Relaxed structures from a DFT study of interstitial H in amorphous In-Ga-Zn oxide (In:Ga:Zn = 10:1:1)

They can include metastable forms and reference structures, such as a clean host or a free molecule. Learned potentials proposed many of the starting structures, and made any amorphous part.

A periodic cell (Ga6HIn60O105Zn6, charge -1), relaxed in r2SCAN:
178
Lattice="13.3499 0 0 0 13.3499 0 0 0 13.3499" pbc="T T T"
O 7.326 3.615 0.097
O 11.007 8.427 0.057
O 3.581 3.479 0.172
In 10.335 12.785 0.296
O 9.453 5.797 0.423
O 11.601 11.041 0.377
Zn 0.55 0.488 0.631
In 7.57 1.476 0.619
O 0.349 4.051 0.723
O 6.208 9.72 0.727
In 3.992 1.454 0.943
In 2.218 4.995 0.99
O 0.741 9.126 1.001
In 12.152 2.663 1.063
O 3.955 12.577 1.085
O 1.375 12.179 1.225
In 12.745 7.442 1.396
O 5.632 5.381 1.452
Zn 13.301 10.918 1.472
O 4.18 7.904 1.727
In 10.385 9.511 1.729
O 8.665 10.475 1.735
In 5.668 11.614 1.712
O 7.173 13.104 1.845
Ga 9.628 6.124 2.196
O 1.207 6.669 2.223
In 2.338 8.586 2.247
O 13.19 1.303 2.341
O 5.415 2.377 2.254
O 10.156 13.139 2.303
In 6.902 4.114 2.381
O 9.112 7.868 2.528
In 7.258 8.967 2.495
O 7.984 2.283 2.604
O 10.989 3.362 2.591
O 11.455 6.186 2.622
O 2.839 1.523 2.729
O 3.168 4.905 2.913
O 11.968 8.914 2.947
In 2.784 12.49 3.002
In 4.769 6.398 3.094
O 12.728 11.744 3.192
In 8.594 12.001 3.159
O 2.862 10.331 3.349
O 8.611 5.088 3.35
In 11.809 0.225 3.535
In 6.407 0.978 3.549
O 6.647 10.722 3.451
O 6.481 7.421 3.639
O 4.885 12.745 3.577
In 4.037 3.119 3.717
O 0.646 3.89 3.77
In 9.537 2.725 3.908
In 1.212 1.903 4.01
In 12.088 4.565 3.958
O 5.609 4.581 4.161
In 1.662 5.792 4.16
O 3.016 7.652 4.175
Zn 11.623 7.42 4.273
In 11.868 10.482 4.528
O 9.836 10.849 4.491
O 10.338 0.973 4.819
In 8.086 6.746 4.834
O 7.619 13.021 4.783
Ga 3.292 9.336 4.889
O 2.085 13.273 4.86
O 13.033 6.192 5.026
O 5.355 1.951 5.101
O 13.001 1.138 5.216
In 5.857 11.728 5.195
O 2.769 2.592 5.424
O 10.853 3.727 5.45
O 10.123 6.758 5.445
O 8.136 2.7 5.477
O 7.91 8.685 5.66
O 11.983 8.747 5.788
O 4.753 9.992 5.813
In 6.316 3.63 5.941
Zn 3.86 0.977 6.005
O 2.198 5.42 6.115
O 2.188 9.935 6.234
O 12.834 11.292 6.191
In 8.947 0.489 6.301
In 9.016 10.385 6.348
O 7.396 5.464 6.394
In 0.681 12.929 6.367
O 4.569 12.666 6.585
In 11.881 2.167 6.695
In 9.194 3.936 6.84
Ga 10.77 7.72 6.86
In 6.284 8.914 6.895
In 0.309 9.453 6.864
In 0.336 5.753 7.045
O 7.024 10.934 6.971
O 4.708 7.565 7.111
In 2.954 3.781 7.156
O 9.884 12.085 7.284
O 13.117 3.723 7.489
O 5.01 4.258 7.517
In 3.521 11.077 7.451
O 9.985 2.008 7.568
O 7.471 0.463 7.738
O 1.082 7.648 7.728
O 9.905 9.054 7.749
O 12.691 0.467 7.86
O 3.881 1.937 8.03
In 5.954 6.1 7.961
O 11.945 6.843 8.006
O 1.888 12.365 8.114
O 7.601 3.282 8.295
O 9.492 5.23 8.39
In 3.028 7.781 8.5
O 7.161 8.049 8.696
O 12.997 9.935 8.749
In 6.685 12.175 8.693
O 2.075 4.79 8.777
In 11.292 12.064 8.806
O 2.918 9.807 9.14
In 3.232 0.266 9.214
In 8.482 1.526 9.238
O 4.675 11.881 9.188
In 5.336 2.999 9.311
In 0.466 3.624 9.493
Ga 13.339 0.741 9.611
Ga 8.294 4.482 9.646
In 10.878 5.934 9.646
In 9.01 9.199 9.61
O 4.376 6.733 9.676
In 13.112 7.976 9.652
O 1.618 1.589 9.817
O 6.729 5.393 9.796
In 1.065 10.971 9.936
O 10.114 0.269 10.047
O 7.733 10.844 9.973
O 12.389 2.212 10.182
O 12.886 12.428 10.207
O 12.682 5.308 10.262
O 10.477 10.71 10.302
O 7.22 0.156 10.435
O 1.646 7.348 10.372
H 6.539 2.554 10.486
O 10.983 7.902 10.534
In 6.383 7.365 10.575
O 9.113 3.035 10.654
In 2.883 5.594 10.728
O 4.29 1.114 10.761
Zn 8.947 12.252 10.797
In 4.119 10.567 10.905
O 4.274 3.978 10.963
O 9.299 5.597 11.071
O 2.501 11.959 11.103
O 5.601 9.155 11.33
O 0.16 9.5 11.324
O 1.431 4.04 11.389
Ga 5.73 0.211 11.537
In 10.863 1.73 11.471
O 8.248 8.509 11.506
In 2.801 2.459 11.647
In 11.564 9.931 11.902
O 5.526 11.801 12.067
In 7.18 10.398 12.193
In 13.008 4.852 12.279
In 9.687 7.265 12.303
O 5.849 6.547 12.383
In 1.504 8.15 12.385
O 3.158 9.417 12.538
In 9.167 4.063 12.597
O 8.857 11.666 12.603
O 11.249 3.588 12.662
O 2.829 6.367 12.814
O 13.201 6.822 12.832
In 5.36 4.571 12.873
O 2.226 1.007 13.046
O 5.743 1.244 13.045
O 9.395 1.304 13.014
Zn 2.611 12.287 13.004
In 4.759 8.165 13.143
O 12.075 0.828 13.161

A periodic cell (Ga6HIn60O105Zn6, charge -1), relaxed in HSE06:
178
Lattice="13.3499 0 0 0 13.3499 0 0 0 13.3499" pbc="T T T"
O 11.001 8.449 0.019
O 7.336 3.619 0.079
O 3.594 3.476 0.178
O 11.6 11.048 0.343
In 10.325 12.772 0.303
O 9.458 5.826 0.395
In 7.583 1.491 0.628
Zn 0.557 0.493 0.65
O 0.344 4.036 0.724
O 6.221 9.748 0.737
In 4.006 1.457 0.962
In 2.211 4.974 0.996
O 0.754 9.102 1.018
In 12.144 2.657 1.069
O 3.97 12.571 1.102
O 1.381 12.175 1.224
O 5.651 5.373 1.448
In 12.755 7.431 1.419
Zn 13.303 10.911 1.458
O 4.152 7.88 1.694
In 10.396 9.515 1.688
In 5.695 11.641 1.735
O 8.703 10.506 1.783
O 7.188 13.125 1.867
Ga 9.618 6.149 2.173
O 1.202 6.657 2.25
O 13.186 1.307 2.348
O 5.425 2.379 2.272
In 2.337 8.562 2.269
O 10.156 13.161 2.293
In 6.907 4.12 2.393
O 9.117 7.896 2.465
In 7.286 8.997 2.499
O 7.989 2.304 2.606
O 10.994 3.345 2.603
O 11.446 6.174 2.616
O 2.857 1.556 2.734
O 3.173 4.901 2.907
O 11.945 8.899 2.937
In 2.798 12.461 3
In 4.781 6.404 3.068
O 12.643 11.719 3.155
In 8.621 12.03 3.184
O 8.589 5.138 3.327
O 2.864 10.303 3.363
In 11.813 0.222 3.527
O 6.659 10.735 3.452
In 6.411 0.984 3.556
O 6.493 7.436 3.602
O 4.896 12.748 3.579
In 4.042 3.118 3.725
O 0.653 3.862 3.801
In 9.55 2.701 3.911
In 12.099 4.545 3.945
In 1.225 1.871 4.017
O 5.6 4.597 4.148
In 1.668 5.763 4.16
O 3.047 7.633 4.172
Zn 11.608 7.403 4.272
In 11.853 10.463 4.523
O 9.836 10.88 4.541
O 10.308 0.939 4.791
In 8.062 6.756 4.84
O 7.619 13.034 4.793
O 1.972 13.233 4.762
Ga 3.315 9.313 4.899
O 13.029 6.17 5.013
O 5.405 1.994 5.108
O 12.981 1.143 5.219
In 5.866 11.724 5.188
O 2.801 2.563 5.447
O 10.878 3.708 5.447
O 10.098 6.785 5.444
O 8.154 2.778 5.461
O 7.888 8.69 5.666
O 11.987 8.737 5.791
O 4.768 9.997 5.813
In 6.339 3.69 5.925
Zn 3.995 1.056 6.128
O 2.171 5.394 6.116
O 12.9 11.25 6.129
In 8.984 0.448 6.314
O 2.225 9.876 6.266
O 7.343 5.523 6.405
In 9.007 10.372 6.363
In 0.668 12.922 6.35
O 4.562 12.655 6.547
In 11.911 2.176 6.706
In 0.327 9.429 6.849
In 9.236 3.901 6.852
Ga 10.768 7.722 6.862
In 6.28 8.922 6.91
In 0.315 5.747 7.026
O 7.027 10.94 6.978
O 4.7 7.587 7.139
In 2.95 3.782 7.154
O 9.904 12.066 7.295
In 3.515 11.091 7.44
O 10.009 1.977 7.548
O 13.107 3.736 7.514
O 5.008 4.242 7.519
O 7.511 0.449 7.745
O 1.09 7.618 7.721
O 9.877 9.036 7.756
O 12.702 0.47 7.851
In 5.913 6.104 7.963
O 11.948 6.84 8
O 3.881 1.919 8.059
O 1.9 12.381 8.089
O 7.641 3.295 8.278
O 9.523 5.218 8.373
In 3.017 7.799 8.509
O 7.134 8.098 8.718
O 13.057 9.9 8.738
In 6.678 12.186 8.689
O 2.094 4.722 8.801
In 11.231 12.115 8.864
O 2.933 9.816 9.142
In 8.47 1.548 9.238
O 4.67 11.895 9.168
In 3.211 0.251 9.256
In 5.294 3.004 9.321
In 0.456 3.608 9.511
Ga 13.34 0.73 9.601
Ga 8.3 4.502 9.621
In 10.892 5.931 9.636
In 13.113 7.98 9.644
In 8.972 9.231 9.602
O 4.347 6.728 9.674
O 1.611 1.569 9.836
O 6.743 5.428 9.77
In 1.065 10.957 9.937
O 7.725 10.877 9.973
O 10.09 0.283 10.068
O 12.384 2.184 10.192
O 12.882 12.412 10.178
O 12.651 5.247 10.286
O 10.473 10.695 10.303
O 7.199 0.181 10.426
H 6.54 2.554 10.427
O 1.618 7.327 10.372
O 11.029 7.877 10.527
In 6.359 7.374 10.57
O 9.102 3.05 10.653
In 2.867 5.582 10.728
O 4.277 1.124 10.78
Zn 8.888 12.301 10.833
In 4.118 10.566 10.889
O 4.273 3.983 10.979
O 9.305 5.612 11.048
O 2.499 11.952 11.092
O 5.61 9.17 11.335
O 0.167 9.501 11.328
O 1.422 4.02 11.397
Ga 5.722 0.222 11.545
In 10.857 1.743 11.491
O 8.254 8.514 11.486
In 2.801 2.467 11.671
In 11.575 9.93 11.884
O 5.516 11.803 12.032
In 7.17 10.406 12.188
In 13.006 4.848 12.294
In 9.702 7.28 12.27
O 5.796 6.563 12.368
In 1.493 8.124 12.386
O 3.154 9.38 12.491
In 9.159 4.102 12.576
O 8.835 11.654 12.614
O 11.227 3.587 12.68
O 2.766 6.323 12.806
In 5.354 4.586 12.884
O 13.187 6.808 12.862
O 9.374 1.248 12.987
Zn 2.622 12.307 13.005
O 2.245 1.012 13.064
O 5.757 1.223 13.07
In 4.772 8.207 13.146
O 12.067 0.842 13.173

A periodic cell (Ga6HIn60O105Zn6, charge -1), relaxed in r2SCAN:
178
Lattice="13.3499 0 0 0 13.3499 0 0 0 13.3499" pbc="T T T"
O 3.575 3.518 0.082
O 10.952 8.326 0.056
In 10.526 12.599 0.325
O 11.727 10.898 0.443
O 9.242 5.799 0.5
Zn 0.636 0.504 0.621
In 7.931 1.472 0.635
O 0.35 4.031 0.7
O 6.277 9.764 0.704
In 4.103 1.529 0.859
In 2.165 5.016 0.938
O 0.793 9.101 0.991
O 4.052 12.658 1.014
In 12.186 2.629 1.071
O 1.472 12.184 1.207
O 5.795 5.332 1.33
In 12.756 7.427 1.386
Zn 0.066 10.905 1.473
O 4.163 7.901 1.641
In 5.755 11.67 1.631
In 10.425 9.458 1.736
O 8.738 10.491 1.738
O 7.264 13.141 1.789
O 5.445 2.423 2.23
Ga 9.616 6.125 2.232
O 1.214 6.661 2.223
O 13.254 1.281 2.335
In 2.35 8.578 2.272
O 10.175 13.23 2.263
In 6.922 4.097 2.441
In 7.313 9.008 2.519
O 2.883 1.531 2.648
O 11.052 3.272 2.648
O 11.452 6.152 2.604
O 9.149 7.873 2.642
O 7.997 2.286 2.71
O 3.212 4.925 2.821
In 4.817 6.391 2.951
O 12.015 8.863 2.954
In 2.854 12.518 2.961
O 12.712 11.761 3.133
In 8.652 12.035 3.141
O 8.633 5.072 3.414
O 2.842 10.33 3.396
O 6.698 10.778 3.406
In 11.827 0.254 3.53
In 6.412 0.981 3.499
O 4.934 12.749 3.518
O 6.495 7.417 3.568
In 4.028 3.128 3.661
O 0.713 3.891 3.721
In 12.15 4.544 3.923
In 1.249 1.889 3.962
In 9.552 2.78 3.974
O 5.61 4.614 4.106
In 1.709 5.789 4.135
O 3.083 7.631 4.132
Zn 11.618 7.38 4.281
O 9.901 10.867 4.445
In 11.929 10.467 4.487
O 7.659 13.062 4.749
In 8.084 6.778 4.821
O 2.132 13.293 4.821
O 10.386 1.026 4.868
Ga 3.362 9.294 4.893
O 13.048 6.173 5.003
O 5.361 1.965 5.052
O 13.034 1.147 5.198
In 5.909 11.757 5.166
O 2.779 2.615 5.358
O 10.884 3.774 5.449
O 10.107 6.702 5.495
O 8.149 2.79 5.589
O 7.913 8.739 5.564
O 11.99 8.735 5.775
O 4.815 10.026 5.758
In 6.284 3.665 5.875
Zn 3.861 0.985 5.977
O 2.196 5.446 6.095
O 13.016 11.246 6.078
In 8.956 0.511 6.301
In 9.054 10.417 6.295
O 7.393 5.469 6.401
O 2.336 9.677 6.382
In 0.724 12.967 6.353
O 4.595 12.673 6.527
In 11.842 2.133 6.668
In 9.265 4.112 6.795
In 0.345 9.418 6.847
Ga 10.78 7.731 6.856
In 6.322 8.957 6.861
O 7.077 10.984 6.944
In 0.306 5.72 7.035
O 4.728 7.603 7.03
In 2.892 3.773 7.104
O 9.967 12.114 7.184
O 4.959 4.242 7.433
In 3.553 11.109 7.427
O 13.067 3.692 7.454
O 9.932 2.112 7.569
O 7.514 0.489 7.741
O 1.005 7.596 7.739
O 9.89 9.069 7.687
O 12.709 0.467 7.842
In 5.861 6.095 7.92
O 3.759 1.889 7.956
O 11.838 6.756 8.02
O 1.93 12.383 8.058
In 2.991 7.883 8.354
O 9.271 4.966 8.595
O 1.944 4.783 8.696
O 7.164 8.226 8.663
O 13.027 9.902 8.72
In 6.761 12.198 8.704
In 11.312 12.053 8.778
O 7.165 3.063 8.935
In 8.602 1.507 9.249
O 2.927 9.86 9.155
O 4.726 11.926 9.158
In 3.232 0.239 9.269
In 5.155 2.92 9.261
In 0.354 3.634 9.475
Ga 0.012 0.719 9.608
O 4.271 6.795 9.577
In 9.013 9.218 9.565
O 6.72 5.602 9.711
In 10.716 5.842 9.667
In 12.985 7.949 9.664
O 1.646 1.562 9.861
O 10.204 0.202 9.968
Ga 8.059 4.374 10.018
In 1.053 10.909 9.977
O 7.804 10.916 10
O 10.559 10.625 10.14
O 12.4 2.166 10.2
O 12.933 12.404 10.184
O 12.565 5.296 10.264
O 7.311 0.193 10.445
O 1.55 7.394 10.367
In 6.33 7.491 10.49
O 10.877 7.826 10.517
In 2.748 5.641 10.583
O 4.5 1.239 10.655
O 9.197 2.897 10.757
O 4.135 3.991 10.766
In 4.155 10.664 10.857
Zn 9.037 12.311 10.917
O 2.538 12.048 11.041
O 9.25 5.462 11.209
O 1.353 4.074 11.34
O 5.619 9.294 11.275
O 0.051 9.498 11.347
O 8.206 8.474 11.437
In 10.864 1.686 11.497
Ga 5.873 0.281 11.578
In 2.742 2.518 11.601
O 6.872 3.927 11.915
In 11.387 9.905 11.905
H 6.66 2.984 12.062
In 7.285 10.39 12.144
O 5.638 11.879 12.111
In 12.924 4.829 12.274
O 5.812 6.772 12.348
In 9.556 7.198 12.324
In 1.489 8.189 12.354
O 3.125 9.514 12.474
O 9.274 11.17 12.49
O 9.379 0.654 12.681
O 11.234 3.531 12.727
In 5.099 4.883 12.722
O 2.912 6.279 12.726
In 9.035 3.931 12.824
O 13.286 6.774 12.862
O 2.312 1.026 12.996
O 5.999 1.437 13.005
Zn 2.684 12.321 12.97
In 4.785 8.379 13.114
O 12.143 0.791 13.189

A periodic cell (Ga6HIn60O105Zn6, charge -1), relaxed in HSE06:
178
Lattice="13.3499 0 0 0 13.3499 0 0 0 13.3499" pbc="T T T"
O 10.957 8.336 0.041
O 3.585 3.514 0.071
In 10.495 12.602 0.327
O 11.71 10.909 0.396
O 9.28 5.821 0.477
Zn 0.635 0.506 0.626
In 7.911 1.509 0.632
O 0.36 4.014 0.692
O 6.275 9.794 0.728
In 4.105 1.532 0.869
In 2.168 4.994 0.942
O 0.799 9.085 1.012
O 4.062 12.652 1.036
In 12.18 2.633 1.073
O 1.47 12.184 1.209
O 5.808 5.319 1.315
In 12.772 7.418 1.411
Zn 0.056 10.901 1.462
O 4.139 7.868 1.611
In 10.431 9.455 1.708
In 5.772 11.695 1.671
O 8.769 10.504 1.801
O 7.272 13.165 1.806
O 5.45 2.42 2.237
Ga 9.611 6.145 2.218
O 1.22 6.65 2.236
O 13.249 1.287 2.334
In 2.356 8.566 2.282
O 10.181 13.227 2.262
In 6.929 4.099 2.441
In 7.332 9.032 2.533
O 2.889 1.548 2.647
O 11.448 6.152 2.609
O 9.15 7.893 2.603
O 7.994 2.301 2.732
O 11.054 3.261 2.657
O 3.218 4.922 2.814
In 4.833 6.39 2.922
O 11.992 8.86 2.953
In 2.865 12.507 2.96
O 12.647 11.739 3.11
In 8.671 12.058 3.168
O 8.614 5.113 3.395
O 2.866 10.318 3.389
O 6.708 10.79 3.419
In 11.833 0.251 3.517
In 6.42 0.99 3.508
O 6.502 7.429 3.544
O 4.944 12.758 3.531
In 4.034 3.127 3.654
O 0.707 3.879 3.732
In 12.15 4.536 3.916
In 1.252 1.879 3.956
In 9.561 2.752 3.981
O 5.608 4.623 4.084
In 1.713 5.771 4.128
O 3.093 7.63 4.127
Zn 11.608 7.372 4.295
In 11.912 10.457 4.491
O 9.9 10.909 4.512
In 8.066 6.781 4.827
O 7.661 13.073 4.763
O 2.086 13.281 4.775
O 10.371 0.996 4.854
Ga 3.376 9.291 4.892
O 5.382 1.994 5.047
O 13.046 6.157 4.997
O 13.021 1.146 5.179
In 5.918 11.756 5.171
O 2.792 2.601 5.351
O 10.888 3.762 5.438
O 10.089 6.723 5.51
O 8.158 2.844 5.585
O 7.903 8.731 5.586
In 6.295 3.701 5.849
O 11.988 8.733 5.788
O 4.825 10.025 5.766
Zn 3.904 1.005 5.99
O 13.075 11.208 6.025
O 2.182 5.41 6.078
In 8.992 0.469 6.318
In 9.05 10.401 6.325
In 0.711 12.955 6.331
O 7.367 5.495 6.404
O 2.348 9.672 6.377
O 4.585 12.662 6.5
In 11.859 2.136 6.665
In 9.286 4.107 6.79
In 0.361 9.397 6.838
Ga 10.779 7.736 6.875
In 6.324 8.966 6.88
O 7.083 10.995 6.947
In 0.308 5.706 7.018
In 2.898 3.759 7.091
O 4.741 7.615 7.055
O 9.978 12.088 7.234
O 4.959 4.223 7.417
In 3.55 11.111 7.412
O 9.941 2.091 7.546
O 13.036 3.71 7.465
O 1.034 7.566 7.71
O 9.872 9.057 7.718
O 7.552 0.481 7.753
O 12.743 0.5 7.809
In 5.814 6.074 7.92
O 3.764 1.88 7.958
O 11.847 6.753 8.025
O 1.941 12.387 8.027
In 2.995 7.882 8.358
O 9.301 4.931 8.59
O 1.945 4.721 8.688
O 7.144 8.34 8.709
O 13.084 9.839 8.724
In 6.758 12.212 8.706
In 11.222 12.058 8.883
O 7.14 3.076 8.968
O 2.946 9.853 9.143
O 4.723 11.93 9.137
In 8.6 1.542 9.24
In 3.223 0.229 9.256
In 5.138 2.901 9.258
In 0.337 3.613 9.473
Ga 0.017 0.701 9.573
O 4.253 6.76 9.556
In 8.974 9.28 9.584
O 6.778 5.675 9.662
In 10.726 5.825 9.666
In 13.002 7.918 9.651
O 1.647 1.528 9.866
O 10.168 0.216 10.007
Ga 8.054 4.392 10.021
In 1.06 10.886 9.972
O 7.815 10.987 10.018
O 12.93 12.378 10.125
O 12.405 2.131 10.197
O 10.583 10.56 10.204
O 12.55 5.238 10.274
O 7.266 0.255 10.441
O 1.537 7.346 10.361
In 6.333 7.512 10.488
O 10.953 7.771 10.548
O 4.469 1.239 10.645
In 2.739 5.606 10.565
O 9.204 2.904 10.748
O 4.132 3.977 10.756
In 4.154 10.658 10.84
O 2.53 12.016 11.038
Zn 8.91 12.47 11.036
O 9.254 5.465 11.199
O 1.347 4.042 11.325
O 5.631 9.309 11.287
O 8.224 8.486 11.44
O 0.112 9.479 11.35
In 10.869 1.715 11.508
Ga 5.83 0.294 11.578
In 2.741 2.506 11.597
O 6.862 3.966 11.874
In 11.478 9.845 11.904
H 6.682 3.022 12.016
In 7.261 10.415 12.147
O 5.596 11.887 12.066
In 12.942 4.826 12.278
O 5.743 6.78 12.314
In 9.584 7.202 12.294
In 1.51 8.133 12.353
O 3.132 9.463 12.442
O 9.143 11.274 12.543
O 9.384 0.692 12.695
O 11.243 3.542 12.733
In 5.095 4.881 12.718
O 2.856 6.234 12.711
In 9.037 3.946 12.834
O 13.276 6.764 12.888
O 2.33 1.026 12.999
O 5.978 1.426 13.014
Zn 2.693 12.329 12.975
In 4.804 8.41 13.125
O 12.134 0.805 13.198
